Relaxed structures from a DFT study of these cases:
- MoCl5 adsorbed on a full inhibitor layer of acetylacetone (enol) (bound by Hacac → C5H7O2* + ½ H2; 3.4 per nm²) on bare TiN(100)
- the reaction MoCl5 → MoCl4* + Cl* at a full inhibitor layer of acetylacetone (enol) (bound by Hacac → C5H7O2* + ½ H2; 3.4 per nm²) on bare TiN(100)
- the reaction [C5H7O2]* + MoCl5 → Cl* + [C5H7O2]MoCl4* at a full inhibitor layer of acetylacetone (enol) (bound by Hacac → C5H7O2* + ½ H2; 3.4 per nm²) on bare TiN(100)
- MoCl5 adsorbed on a full inhibitor layer of acetylacetone (enol) (bound by Hacac → C5H7O2* + ½ H2; 3.4 per nm²), less one molecule per cell, on bare TiN(100)
- the reaction MoCl5 → MoCl4* + Cl* at a full inhibitor layer of acetylacetone (enol) (bound by Hacac → C5H7O2* + ½ H2; 3.4 per nm²), less one molecule per cell, on bare TiN(100)

They can include metastable forms and reference structures, such as a clean host or a free molecule. Learned potentials proposed many of the starting structures, and made any amorphous part.

A slab (C25Cl5H35MoN80O10Ti80, net moment 3 μB), relaxed in r2SCAN+rVV10 with the first 80 atoms held:
236
Lattice="13.3585 0 0 0 13.3585 0 0 0 27.5" pbc="T T F"
N 0 0 6
N 6.679 0 6
Ti 4.676 0.668 6
Ti 11.355 0.668 6
N 2.672 1.336 6
N 9.351 1.336 6
Ti 0.668 2.004 6
Ti 7.347 2.004 6
N 5.343 2.672 6
N 12.023 2.672 6
Ti 3.34 3.34 6
Ti 10.019 3.34 6
N 1.336 4.008 6
N 8.015 4.008 6
Ti 6.011 4.676 6
Ti 12.691 4.676 6
N 4.008 5.343 6
N 10.687 5.343 6
Ti 2.004 6.011 6
Ti 8.683 6.011 6
N 0 6.679 6
N 6.679 6.679 6
Ti 4.676 7.347 6
Ti 11.355 7.347 6
N 2.672 8.015 6
N 9.351 8.015 6
Ti 0.668 8.683 6
Ti 7.347 8.683 6
N 5.343 9.351 6
N 12.023 9.351 6
Ti 3.34 10.019 6
Ti 10.019 10.019 6
N 1.336 10.687 6
N 8.015 10.687 6
Ti 6.011 11.355 6
Ti 12.691 11.355 6
N 4.008 12.023 6
N 10.687 12.023 6
Ti 2.004 12.691 6
Ti 8.683 12.691 6
Ti 0 0 8.112
Ti 6.679 0 8.112
N 4.676 0.668 8.112
N 11.355 0.668 8.112
Ti 2.672 1.336 8.112
Ti 9.351 1.336 8.112
N 0.668 2.004 8.112
N 7.347 2.004 8.112
Ti 5.343 2.672 8.112
Ti 12.023 2.672 8.112
N 3.34 3.34 8.112
N 10.019 3.34 8.112
Ti 1.336 4.008 8.112
Ti 8.015 4.008 8.112
N 6.011 4.676 8.112
N 12.691 4.676 8.112
Ti 4.008 5.343 8.112
Ti 10.687 5.343 8.112
N 2.004 6.011 8.112
N 8.683 6.011 8.112
Ti 0 6.679 8.112
Ti 6.679 6.679 8.112
N 4.676 7.347 8.112
N 11.355 7.347 8.112
Ti 2.672 8.015 8.112
Ti 9.351 8.015 8.112
N 0.668 8.683 8.112
N 7.347 8.683 8.112
Ti 5.343 9.351 8.112
Ti 12.023 9.351 8.112
N 3.34 10.019 8.112
N 10.019 10.019 8.112
Ti 1.336 10.687 8.112
Ti 8.015 10.687 8.112
N 6.011 11.355 8.112
N 12.691 11.355 8.112
Ti 4.008 12.023 8.112
Ti 10.687 12.023 8.112
N 2.004 12.691 8.112
N 8.683 12.691 8.112
N 6.678 0.003 10.235
Ti 4.644 0.652 10.21
Ti 11.328 0.655 10.217
N 9.349 1.337 10.248
Ti 0.697 2.006 10.221
Ti 7.371 2.013 10.212
N 5.341 2.672 10.226
N 12.022 2.672 10.235
Ti 3.305 3.334 10.214
Ti 9.983 3.339 10.221
Ti 6.045 4.689 10.211
Ti 12.721 4.688 10.227
N 4.004 5.342 10.233
N 10.688 5.348 10.247
Ti 1.969 6.02 10.224
Ti 8.662 6.022 10.229
Ti 4.672 7.354 10.219
Ti 11.373 7.372 10.245
Ti 7.37 8.668 10.216
N 5.34 9.351 10.235
Ti 3.308 10.032 10.233
N 8.017 10.687 10.245
Ti 6.003 11.352 10.22
Ti 2.027 12.674 10.236
Ti 8.703 12.688 10.216
N 0.001 13.354 10.244
N 2.672 1.327 10.258
N 1.332 4.008 10.26
N 8.013 4.014 10.263
N 6.674 6.686 10.257
N 13.351 6.684 10.285
N 2.669 8.014 10.263
N 9.363 8.018 10.252
Ti 0.67 8.672 10.26
N 12.026 9.355 10.269
Ti 10.023 10.03 10.251
N 1.332 10.683 10.287
Ti 12.702 11.328 10.253
N 4.012 12.015 10.266
N 10.697 12.016 10.266
Ti 5.346 2.668 12.194
Ti 12.026 2.66 12.209
Ti 4.01 5.346 12.201
Ti 10.679 5.344 12.222
Ti 5.341 9.35 12.217
Ti 0.01 13.352 12.224
Ti 6.686 13.355 12.216
N 4.709 0.67 12.29
N 11.361 0.678 12.3
N 0.654 1.98 12.342
N 7.322 1.997 12.322
N 3.358 3.344 12.305
N 10.026 3.358 12.315
N 5.974 4.671 12.299
N 12.666 4.655 12.332
N 2.009 5.991 12.3
N 8.688 6.008 12.309
N 4.673 7.344 12.301
N 11.358 7.336 12.319
N 0.668 8.678 12.33
N 7.336 8.692 12.292
N 3.369 10.013 12.311
N 10.015 10.034 12.345
Ti 8.006 10.692 12.32
N 6.016 11.358 12.3
N 12.705 11.382 12.347
N 2.002 12.691 12.333
N 8.67 12.703 12.302
Ti 2.678 1.333 12.391
Ti 9.319 1.358 12.363
Ti 1.345 3.993 12.41
Ti 7.984 4.027 12.436
Ti 6.663 6.688 12.422
Ti 2.665 7.992 12.418
Ti 9.343 8.019 12.356
Ti 12.035 9.373 12.378
Ti 4.034 12.036 12.424
Ti 10.671 12.065 12.382
Ti 13.347 6.647 12.501
Ti 1.384 10.684 12.486
O 3.024 1.244 14.343
O 2.694 7.905 14.328
O 9.396 1.462 14.357
O 1.336 3.917 14.373
O 7.759 4.092 14.394
O 6.583 6.694 14.353
O 13.31 6.486 14.474
O 1.633 10.617 14.453
O 4.27 11.978 14.471
O 10.695 12.17 14.515
H 5.229 3.296 14.686
Cl 9.373 7.939 14.743
Cl 7.72 10.806 14.784
H 11.594 3.643 14.948
Cl 12.118 9.483 14.851
C 10.454 1.827 14.958
H 3.52 3.621 15.018
H 9.836 3.895 15.022
C 4.038 1.534 15.071
C 11.474 12.913 15.247
C 11.467 0.945 15.322
C 4.361 2.991 15.292
C 10.651 3.267 15.359
H 13.231 11.769 15.387
C 4.774 12.541 15.489
C 0.88 3.836 15.56
C 7.428 4.181 15.624
C 6.645 6.558 15.615
C 2.765 8.059 15.588
C 2.069 10.471 15.638
C 4.832 0.579 15.687
H 1.14 1.716 15.691
C 13.141 6.101 15.679
Mo 9.887 10.285 15.733
H 7.473 2.052 15.845
H 12.253 1.376 15.923
H 4.019 6.366 15.916
H 5.587 8.38 15.942
H 1.97 12.59 15.999
C 12.534 12.267 16.061
C 0.17 4.85 16.188
C 6.968 5.347 16.24
C 2.523 9.274 16.217
C 1.171 2.586 16.345
H 4.666 3.177 16.322
H 2.328 6.121 16.329
H 11.492 7.303 16.311
H 10.767 3.346 16.443
C 3.148 6.842 16.374
C 6.339 7.766 16.441
H 5.229 10.639 16.383
H 5.505 0.921 16.463
C 7.578 2.942 16.464
H 7.252 8.361 16.53
C 2.056 11.661 16.56
C 5.359 11.698 16.586
C 12.486 7.018 16.657
H 13.055 7.946 16.737
H 12.129 11.5 16.721
H 6.424 11.915 16.693
H 13.047 13.009 16.665
H 2.182 2.631 16.76
H 8.575 2.902 16.908
H 0.479 2.475 17.179
H 13.255 4.664 17.217
H 2.958 11.674 17.162
Cl 9.481 12.131 17.218
H 6.863 2.931 17.287
H 6.855 5.312 17.316
H 2.727 9.316 17.28
H 1.222 11.574 17.258
H 3.361 7.071 17.417
H 6.011 7.504 17.446
H 4.901 11.959 17.543
H 12.404 6.558 17.638
Cl 9.754 8.937 17.666

A slab (C25Cl5H35MoN80O10Ti80, net moment 3 μB), relaxed in r2SCAN+rVV10 with the first 80 atoms held:
236
Lattice="13.3585 0 0 0 13.3585 0 0 0 27.5" pbc="T T F"
N 0 0 6
N 6.679 0 6
Ti 4.676 0.668 6
Ti 11.355 0.668 6
N 2.672 1.336 6
N 9.351 1.336 6
Ti 0.668 2.004 6
Ti 7.347 2.004 6
N 5.343 2.672 6
N 12.023 2.672 6
Ti 3.34 3.34 6
Ti 10.019 3.34 6
N 1.336 4.008 6
N 8.015 4.008 6
Ti 6.011 4.676 6
Ti 12.691 4.676 6
N 4.008 5.343 6
N 10.687 5.343 6
Ti 2.004 6.011 6
Ti 8.683 6.011 6
N 0 6.679 6
N 6.679 6.679 6
Ti 4.676 7.347 6
Ti 11.355 7.347 6
N 2.672 8.015 6
N 9.351 8.015 6
Ti 0.668 8.683 6
Ti 7.347 8.683 6
N 5.343 9.351 6
N 12.023 9.351 6
Ti 3.34 10.019 6
Ti 10.019 10.019 6
N 1.336 10.687 6
N 8.015 10.687 6
Ti 6.011 11.355 6
Ti 12.691 11.355 6
N 4.008 12.023 6
N 10.687 12.023 6
Ti 2.004 12.691 6
Ti 8.683 12.691 6
Ti 0 0 8.112
Ti 6.679 0 8.112
N 4.676 0.668 8.112
N 11.355 0.668 8.112
Ti 2.672 1.336 8.112
Ti 9.351 1.336 8.112
N 0.668 2.004 8.112
N 7.347 2.004 8.112
Ti 5.343 2.672 8.112
Ti 12.023 2.672 8.112
N 3.34 3.34 8.112
N 10.019 3.34 8.112
Ti 1.336 4.008 8.112
Ti 8.015 4.008 8.112
N 6.011 4.676 8.112
N 12.691 4.676 8.112
Ti 4.008 5.343 8.112
Ti 10.687 5.343 8.112
N 2.004 6.011 8.112
N 8.683 6.011 8.112
Ti 0 6.679 8.112
Ti 6.679 6.679 8.112
N 4.676 7.347 8.112
N 11.355 7.347 8.112
Ti 2.672 8.015 8.112
Ti 9.351 8.015 8.112
N 0.668 8.683 8.112
N 7.347 8.683 8.112
Ti 5.343 9.351 8.112
Ti 12.023 9.351 8.112
N 3.34 10.019 8.112
N 10.019 10.019 8.112
Ti 1.336 10.687 8.112
Ti 8.015 10.687 8.112
N 6.011 11.355 8.112
N 12.691 11.355 8.112
Ti 4.008 12.023 8.112
Ti 10.687 12.023 8.112
N 2.004 12.691 8.112
N 8.683 12.691 8.112
N 6.682 0 10.24
Ti 4.645 0.649 10.209
Ti 11.319 0.655 10.212
N 9.351 1.337 10.25
Ti 0.703 2.006 10.215
Ti 7.377 2.011 10.22
N 5.344 2.669 10.227
N 12.024 2.673 10.23
Ti 3.309 3.334 10.213
Ti 9.983 3.345 10.21
Ti 6.046 4.688 10.208
Ti 12.725 4.691 10.222
N 4.005 5.342 10.234
N 10.689 5.35 10.244
Ti 1.976 6.027 10.229
Ti 8.66 6.018 10.23
Ti 4.67 7.356 10.223
Ti 7.369 8.672 10.229
N 5.343 9.352 10.239
Ti 3.312 10.024 10.226
Ti 12.68 11.327 10.247
Ti 6.009 11.351 10.231
Ti 2.028 12.674 10.22
Ti 8.711 12.681 10.229
N 13.357 13.354 10.24
N 2.675 1.327 10.253
N 1.337 4.01 10.256
N 8.012 4.013 10.263
N 6.673 6.687 10.257
N 13.353 6.683 10.284
Ti 11.37 7.372 10.252
N 2.668 8.015 10.271
N 9.36 8.016 10.271
Ti 0.668 8.668 10.259
N 12.021 9.352 10.267
Ti 10.018 10.033 10.253
N 1.325 10.681 10.268
N 8.017 10.687 10.255
N 4.014 12.011 10.259
N 10.694 12.02 10.277
Ti 5.349 2.669 12.193
Ti 12.032 2.669 12.194
Ti 4.008 5.35 12.204
Ti 10.685 5.347 12.22
Ti 5.351 9.353 12.225
Ti 6.683 13.346 12.222
Ti 0.01 13.356 12.212
N 4.71 0.665 12.289
N 11.377 0.694 12.301
N 0.655 1.977 12.331
N 7.324 1.996 12.335
N 3.366 3.34 12.304
N 10.032 3.37 12.289
N 5.977 4.662 12.294
N 12.671 4.651 12.321
N 2.023 5.998 12.312
N 8.689 6.009 12.321
N 4.662 7.349 12.311
N 11.35 7.334 12.346
Ti 9.332 7.993 12.348
N 0.657 8.672 12.323
N 7.339 8.688 12.326
N 3.355 10.012 12.289
N 10.012 10.025 12.331
N 6.021 11.354 12.328
N 12.689 11.383 12.333
N 1.993 12.693 12.301
N 8.674 12.712 12.315
Ti 2.681 1.323 12.381
Ti 9.323 1.373 12.377
Ti 1.358 3.978 12.396
Ti 7.992 4.032 12.433
Ti 6.659 6.681 12.41
Ti 11.999 9.362 12.373
Ti 1.34 10.689 12.43
Ti 8.033 10.681 12.355
Ti 4.006 12.018 12.412
Ti 10.686 12.088 12.447
Ti 0.008 6.646 12.483
Ti 2.673 8.015 12.453
O 3.009 1.191 14.333
O 9.528 1.525 14.3
O 1.384 3.828 14.347
O 6.536 6.611 14.324
O 1.432 10.661 14.336
O 7.8 4.078 14.401
O 0.054 6.399 14.433
O 2.666 8.062 14.402
O 4.075 11.933 14.401
O 10.702 12.301 14.498
H 11.627 3.597 14.74
H 5.236 3.108 14.766
Cl 11.908 9.522 14.833
Cl 8.063 10.755 14.801
Cl 9.296 7.614 15.016
C 3.978 1.406 15.134
C 10.46 1.84 15.119
H 3.556 3.512 15.134
H 9.931 3.927 15.094
C 4.369 2.836 15.388
C 10.771 3.29 15.355
H 0.818 1.579 15.534
C 0.887 3.713 15.513
C 4.578 12.375 15.481
C 7.394 4.127 15.611
C 13.248 6.006 15.634
C 6.461 6.444 15.579
C 1.558 10.561 15.593
C 10.944 12.844 15.61
C 2.487 8.233 15.651
C 4.67 0.388 15.788
C 11.132 0.867 15.83
H 7.455 2.001 15.838
H 5.165 8.099 15.867
H 5.574 10.548 15.947
H 3.393 6.323 16.017
H 0.259 12.192 15.986
C 1.023 2.398 16.224
C 0.24 4.752 16.155
C 6.796 5.239 16.209
C 2.011 9.411 16.242
Mo 9.804 9.606 16.241
H 1.963 12.552 16.201
H 11.563 7.084 16.271
C 7.608 2.893 16.446
H 4.699 2.991 16.415
H 11.083 3.465 16.384
C 6.014 7.625 16.363
H 6.828 8.355 16.371
C 1.197 11.788 16.375
H 13.062 7.919 16.529
C 5.074 11.366 16.462
H 5.308 0.666 16.618
H 2.044 2.258 16.586
C 12.598 6.937 16.579
C 2.823 7.08 16.557
H 11.668 1.163 16.723
H 11.646 11.121 16.711
H 8.639 2.858 16.807
C 10.986 11.98 16.833
H 1.907 6.618 16.926
H 4.21 10.946 16.988
H 0.352 2.348 17.08
H 9.94 11.681 17.064
H 13.296 4.576 17.179
H 5.755 11.793 17.195
H 6.954 2.88 17.317
H 6.6 5.174 17.272
H 1.981 9.422 17.325
H 3.386 7.418 17.426
H 5.773 7.388 17.397
H 1.108 11.599 17.443
H 12.61 6.571 17.603
H 11.297 12.513 17.73
Cl 8.074 9.951 17.852
Cl 11.112 9.008 18.128

A slab (C25H35N80O10Ti80), relaxed in r2SCAN+rVV10 with the first 80 atoms held:
230
Lattice="13.3585 0 0 0 13.3585 0 0 0 25" pbc="T T F"
N 0 0 6
N 6.679 0 6
Ti 4.676 0.668 6
Ti 11.355 0.668 6
N 2.672 1.336 6
N 9.351 1.336 6
Ti 0.668 2.004 6
Ti 7.347 2.004 6
N 5.343 2.672 6
N 12.023 2.672 6
Ti 3.34 3.34 6
Ti 10.019 3.34 6
N 1.336 4.008 6
N 8.015 4.008 6
Ti 6.011 4.676 6
Ti 12.691 4.676 6
N 4.008 5.343 6
N 10.687 5.343 6
Ti 2.004 6.011 6
Ti 8.683 6.011 6
N 0 6.679 6
N 6.679 6.679 6
Ti 4.676 7.347 6
Ti 11.355 7.347 6
N 2.672 8.015 6
N 9.351 8.015 6
Ti 0.668 8.683 6
Ti 7.347 8.683 6
N 5.343 9.351 6
N 12.023 9.351 6
Ti 3.34 10.019 6
Ti 10.019 10.019 6
N 1.336 10.687 6
N 8.015 10.687 6
Ti 6.011 11.355 6
Ti 12.691 11.355 6
N 4.008 12.023 6
N 10.687 12.023 6
Ti 2.004 12.691 6
Ti 8.683 12.691 6
Ti 0 0 8.112
Ti 6.679 0 8.112
N 4.676 0.668 8.112
N 11.355 0.668 8.112
Ti 2.672 1.336 8.112
Ti 9.351 1.336 8.112
N 0.668 2.004 8.112
N 7.347 2.004 8.112
Ti 5.343 2.672 8.112
Ti 12.023 2.672 8.112
N 3.34 3.34 8.112
N 10.019 3.34 8.112
Ti 1.336 4.008 8.112
Ti 8.015 4.008 8.112
N 6.011 4.676 8.112
N 12.691 4.676 8.112
Ti 4.008 5.343 8.112
Ti 10.687 5.343 8.112
N 2.004 6.011 8.112
N 8.683 6.011 8.112
Ti 0 6.679 8.112
Ti 6.679 6.679 8.112
N 4.676 7.347 8.112
N 11.355 7.347 8.112
Ti 2.672 8.015 8.112
Ti 9.351 8.015 8.112
N 0.668 8.683 8.112
N 7.347 8.683 8.112
Ti 5.343 9.351 8.112
Ti 12.023 9.351 8.112
N 3.34 10.019 8.112
N 10.019 10.019 8.112
Ti 1.336 10.687 8.112
Ti 8.015 10.687 8.112
N 6.011 11.355 8.112
N 12.691 11.355 8.112
Ti 4.008 12.023 8.112
Ti 10.687 12.023 8.112
N 2.004 12.691 8.112
N 8.683 12.691 8.112
N 0 0.002 10.247
N 6.678 0.005 10.239
Ti 11.324 0.65 10.224
Ti 4.643 0.662 10.216
Ti 0.697 2.008 10.236
Ti 7.376 2.014 10.23
N 5.344 2.675 10.236
N 12.024 2.669 10.24
Ti 3.308 3.34 10.229
Ti 9.99 3.333 10.231
Ti 6.046 4.692 10.226
Ti 12.725 4.682 10.223
N 4.007 5.343 10.243
N 10.688 5.338 10.242
Ti 1.977 6.021 10.231
Ti 8.655 5.995 10.219
Ti 11.377 7.341 10.223
Ti 4.67 7.352 10.231
N 9.357 8.013 10.236
Ti 0.687 8.672 10.228
Ti 7.34 8.655 10.208
N 5.336 9.353 10.237
N 12.027 9.35 10.238
Ti 3.315 10.028 10.228
Ti 10.024 10.045 10.206
N 8.007 10.687 10.234
Ti 5.988 11.361 10.222
Ti 12.694 11.352 10.234
Ti 2.026 12.68 10.231
Ti 8.71 12.703 10.214
N 2.671 1.333 10.264
N 9.353 1.337 10.26
N 1.336 4.01 10.27
N 8.015 4.005 10.269
N 6.671 6.68 10.259
N 13.356 6.683 10.263
N 2.674 8.015 10.266
N 1.33 10.687 10.267
N 4.008 12.018 10.261
N 10.694 12.021 10.257
Ti 5.354 2.674 12.208
Ti 12.027 2.668 12.214
Ti 10.686 5.349 12.218
Ti 4.011 5.356 12.22
Ti 9.346 8.019 12.209
Ti 5.347 9.35 12.221
Ti 12.013 9.356 12.223
Ti 8.015 10.684 12.208
Ti -0.001 13.345 12.23
Ti 6.682 13.354 12.218
N 4.703 0.673 12.3
N 11.38 0.668 12.323
N 3.357 3.348 12.335
N 10.038 3.347 12.343
N 5.989 4.673 12.333
N 12.667 4.669 12.328
N 2.018 6.008 12.31
N 8.705 6.022 12.324
N 4.678 7.35 12.332
N 0.65 8.69 12.301
N 7.353 8.707 12.338
N 3.352 10.019 12.301
N 10.005 9.998 12.33
N 6.034 11.35 12.348
N 12.684 11.356 12.342
N 1.991 12.696 12.32
N 8.657 12.678 12.319
Ti 2.669 1.344 12.388
Ti 9.344 1.34 12.391
N 0.655 1.991 12.367
N 7.33 1.99 12.357
Ti 1.337 4.016 12.431
Ti 8.011 4.014 12.433
Ti 0.002 6.681 12.414
Ti 6.685 6.68 12.414
N 11.328 7.357 12.353
Ti 2.667 8.021 12.427
Ti 1.327 10.678 12.431
Ti 3.997 12.025 12.395
Ti 10.663 12.023 12.402
O 2.995 1.228 14.402
O 9.599 1.175 14.375
O 1.246 4.079 14.423
O 7.898 4.06 14.42
O 6.758 6.727 14.381
O 13.333 6.669 14.375
O 2.673 8.071 14.375
O 1.379 10.631 14.382
O 10.6 11.874 14.412
O 4.123 11.982 14.403
H 5.246 3.213 14.827
H 11.901 2.933 14.851
C 4.002 1.475 15.131
H 3.533 3.572 15.115
C 10.531 1.331 15.222
H 10.255 3.462 15.207
C 4.818 12.483 15.342
C 4.354 2.918 15.402
H 6.391 11.056 15.379
C 11.016 2.731 15.475
C 11.011 12.274 15.543
C 0.76 4.08 15.598
C 7.601 4.179 15.649
C 13.093 6.374 15.582
C 6.885 6.583 15.634
C 2.717 8.297 15.622
C 1.763 10.621 15.593
C 4.824 0.48 15.69
H 0.782 1.952 15.79
C 11.119 0.264 15.915
H 7.626 2.056 15.885
H 11.52 7.784 15.864
H 2.189 12.669 15.911
H 4.084 6.701 16.011
H 12.169 10.548 16.023
H 5.802 8.367 16.102
C 5.695 11.517 16.087
C 0.064 5.149 16.18
C 2.344 9.509 16.225
H 0.521 12.243 16.216
C 7.195 5.373 16.265
H 7.544 8.492 16.302
H 5.546 0.797 16.432
C 0.974 2.829 16.412
H 4.628 3.073 16.448
C 12.416 7.445 16.392
C 1.549 11.899 16.352
C 7.744 2.944 16.504
H 11.352 2.873 16.502
H 2.423 6.376 16.483
C 3.198 7.149 16.468
C 6.685 7.83 16.454
H 13.09 8.305 16.466
H 5.068 10.714 16.483
C 11.419 11.186 16.498
H 2.019 2.762 16.725
H 10.546 10.558 16.698
H 11.699 0.496 16.801
H 8.744 2.902 16.945
H 6.255 11.984 16.895
H 13.114 5.018 17.21
H 0.347 2.806 17.302
H 7.025 2.941 17.324
H 7.121 5.355 17.346
H 2.518 9.594 17.29
H 12.148 7.113 17.393
H 11.804 11.569 17.441
H 1.769 11.803 17.414
H 3.418 7.444 17.493
H 6.59 7.622 17.519

A slab (C25Cl5H35MoN80O10Ti80, net moment 1 μB), relaxed in r2SCAN+rVV10 with the first 80 atoms held:
236
Lattice="13.3585 0 0 0 13.3585 0 0 0 27.5" pbc="T T F"
N 0 0 6
N 6.679 0 6
Ti 4.676 0.668 6
Ti 11.355 0.668 6
N 2.672 1.336 6
N 9.351 1.336 6
Ti 0.668 2.004 6
Ti 7.347 2.004 6
N 5.343 2.672 6
N 12.023 2.672 6
Ti 3.34 3.34 6
Ti 10.019 3.34 6
N 1.336 4.008 6
N 8.015 4.008 6
Ti 6.011 4.676 6
Ti 12.691 4.676 6
N 4.008 5.343 6
N 10.687 5.343 6
Ti 2.004 6.011 6
Ti 8.683 6.011 6
N 0 6.679 6
N 6.679 6.679 6
Ti 4.676 7.347 6
Ti 11.355 7.347 6
N 2.672 8.015 6
N 9.351 8.015 6
Ti 0.668 8.683 6
Ti 7.347 8.683 6
N 5.343 9.351 6
N 12.023 9.351 6
Ti 3.34 10.019 6
Ti 10.019 10.019 6
N 1.336 10.687 6
N 8.015 10.687 6
Ti 6.011 11.355 6
Ti 12.691 11.355 6
N 4.008 12.023 6
N 10.687 12.023 6
Ti 2.004 12.691 6
Ti 8.683 12.691 6
Ti 0 0 8.112
Ti 6.679 0 8.112
N 4.676 0.668 8.112
N 11.355 0.668 8.112
Ti 2.672 1.336 8.112
Ti 9.351 1.336 8.112
N 0.668 2.004 8.112
N 7.347 2.004 8.112
Ti 5.343 2.672 8.112
Ti 12.023 2.672 8.112
N 3.34 3.34 8.112
N 10.019 3.34 8.112
Ti 1.336 4.008 8.112
Ti 8.015 4.008 8.112
N 6.011 4.676 8.112
N 12.691 4.676 8.112
Ti 4.008 5.343 8.112
Ti 10.687 5.343 8.112
N 2.004 6.011 8.112
N 8.683 6.011 8.112
Ti 0 6.679 8.112
Ti 6.679 6.679 8.112
N 4.676 7.347 8.112
N 11.355 7.347 8.112
Ti 2.672 8.015 8.112
Ti 9.351 8.015 8.112
N 0.668 8.683 8.112
N 7.347 8.683 8.112
Ti 5.343 9.351 8.112
Ti 12.023 9.351 8.112
N 3.34 10.019 8.112
N 10.019 10.019 8.112
Ti 1.336 10.687 8.112
Ti 8.015 10.687 8.112
N 6.011 11.355 8.112
N 12.691 11.355 8.112
Ti 4.008 12.023 8.112
Ti 10.687 12.023 8.112
N 2.004 12.691 8.112
N 8.683 12.691 8.112
Ti 4.664 0.647 10.222
Ti 11.327 0.657 10.214
N 9.351 1.331 10.244
Ti 0.699 2.011 10.221
Ti 7.367 1.988 10.212
N 5.341 2.672 10.232
N 12.023 2.674 10.226
Ti 3.304 3.336 10.218
Ti 9.982 3.341 10.208
Ti 6.044 4.684 10.21
Ti 12.728 4.689 10.225
N 4.004 5.339 10.234
N 10.691 5.347 10.239
Ti 1.976 6.02 10.228
Ti 8.656 6.02 10.217
Ti 4.668 7.347 10.217
Ti 11.371 7.375 10.234
Ti 0.679 8.664 10.242
Ti 7.37 8.67 10.215
N 5.342 9.356 10.237
Ti 3.314 10.034 10.225
Ti 12.695 11.327 10.242
Ti 6.01 11.381 10.227
Ti 2.027 12.682 10.22
Ti 8.677 12.683 10.228
N -0.001 13.356 10.241
N 6.679 0.005 10.259
N 2.678 1.331 10.253
N 1.335 4.01 10.259
N 8.011 4.008 10.257
N 6.669 6.685 10.252
N 13.352 6.681 10.28
N 2.672 8.014 10.263
N 9.361 8.019 10.266
N 12.024 9.354 10.265
Ti 10.008 10.023 10.346
N 1.331 10.685 10.265
N 8.013 10.685 10.269
N 4.012 12.019 10.268
N 10.687 12.016 10.288
Ti 5.347 2.672 12.2
Ti 12.031 2.668 12.196
Ti 4.006 5.347 12.208
Ti 10.687 5.334 12.207
Ti 5.328 9.344 12.212
Ti 0.01 13.357 12.218
N 4.693 0.68 12.283
N 11.378 0.674 12.314
Ti 9.334 1.373 12.346
N 0.652 1.986 12.34
N 7.342 2.026 12.273
N 3.36 3.348 12.319
N 10.027 3.36 12.305
N 5.979 4.664 12.309
N 12.667 4.662 12.333
N 2.013 5.999 12.317
N 8.671 5.982 12.26
N 4.667 7.346 12.303
N 11.364 7.332 12.299
N 0.676 8.673 12.294
N 7.333 8.669 12.281
N 3.366 10.018 12.291
N 5.994 11.362 12.291
N 12.692 11.387 12.338
N 1.993 12.699 12.297
N 8.675 12.686 12.3
Ti 6.686 0.015 12.433
Ti 2.668 1.343 12.391
Ti 1.342 3.996 12.409
Ti 7.996 4.025 12.438
Ti 6.65 6.67 12.407
Ti 2.67 8.006 12.431
Ti 9.339 7.986 12.409
Ti 12.062 9.351 12.379
N 10.025 10.035 12.401
Ti 1.374 10.695 12.424
Ti 7.981 10.677 12.412
Ti 4.016 12.035 12.449
Ti 10.682 12.092 12.402
Ti -0.001 6.64 12.49
O 2.892 1.257 14.332
O 9.59 1.343 14.289
O 6.557 6.679 14.343
O 1.511 10.625 14.342
O 1.29 3.94 14.381
O 7.861 4.075 14.405
O 2.699 8.033 14.36
O 4.019 12.019 14.428
O 13.3 6.535 14.485
Mo 9.876 9.849 14.584
Cl 6.821 0.284 14.725
H 11.798 3.344 14.678
Cl 9.445 7.48 14.738
O 10.538 11.964 14.672
Cl 12.224 9.415 14.773
Cl 7.578 10.509 14.774
C 10.57 1.611 15.042
H 10.102 3.703 15.016
H 5.154 2.895 15.087
H 3.512 3.557 15.246
C 3.675 1.409 15.326
C 10.928 3.049 15.283
C 0.784 3.853 15.543
H 0.779 1.713 15.577
C 4.192 2.79 15.611
C 7.541 4.189 15.636
C 6.608 6.522 15.602
C 2.603 8.187 15.62
C 1.638 10.499 15.597
C 4.265 12.388 15.618
C 11.29 0.624 15.705
C 13.141 6.16 15.693
C 11.068 12.601 15.673
H 0.406 12.191 15.913
H 8.062 2.136 15.975
H 3.901 6.538 16.014
H 5.553 8.342 15.954
C 4.104 0.339 16.1
H 4.787 10.379 16.126
C 0.137 4.898 16.193
C 6.968 5.321 16.221
C 2.13 9.349 16.232
C 0.9 2.543 16.274
H 11.235 3.216 16.315
H 2.221 6.266 16.446
H 11.545 7.423 16.398
C 6.297 7.716 16.446
C 1.225 11.68 16.418
H 11.94 0.967 16.497
C 7.862 3.036 16.549
C 3.021 7.011 16.454
H 7.214 8.309 16.55
H 2.05 12.395 16.486
C 4.843 11.374 16.559
H 1.89 2.44 16.722
H 4.416 2.935 16.669
C 12.539 7.095 16.7
H 5.892 11.62 16.739
H 13.152 7.995 16.782
H 11.84 10.913 16.799
C 11.425 11.904 16.942
H 4.598 0.558 17.038
Cl 9.595 9.512 17.013
H 0.168 2.48 17.078
H 7.036 2.851 17.238
H 8.735 3.286 17.159
H 13.207 4.705 17.217
H 6.866 5.29 17.299
H 2.145 9.367 17.315
H 5.96 7.438 17.444
H 0.929 11.396 17.427
H 3.227 7.288 17.487
H 4.32 11.392 17.518
H 10.503 11.77 17.512
H 12.099 12.525 17.525
H 12.476 6.619 17.676
